Relaxed point defects in MgSiP2 (I-42d)

Each is one defect in a periodic cell, named by the atoms that it adds and removes. Nearby atoms may have rearranged, and its site needn't be the most stable one. Unless it was free, the lattice is the bulk crystal's, which may come from another functional.

One interstitial He atom (HeMg4P8Si4), relaxed in r2SCAN with the lattice free:
17
Lattice="-5.7108 0 0 -5.7108 -5.7096 -0.0032 -11.4215 -11.4137 10.3654" pbc="T T T"
P -9.734 -4.342 1.252
He -4.531 -1.487 1.253
P -1.641 -1.487 1.253
Si -8.528 -5.759 2.564
Mg -5.693 -2.925 2.613
P -9.94 -6.951 3.901
P -7.112 -4.592 3.871
Mg -14.239 -8.628 5.172
Si -11.383 -5.773 5.153
P -10.217 -10.049 6.434
P -12.568 -7.194 6.436
Mg -14.239 -11.469 7.697
Si -11.383 -8.614 7.719
P -18.533 -15.505 8.997
P -15.65 -13.147 8.968
Si -19.95 -14.338 10.305
Mg -17.114 -11.463 10.259
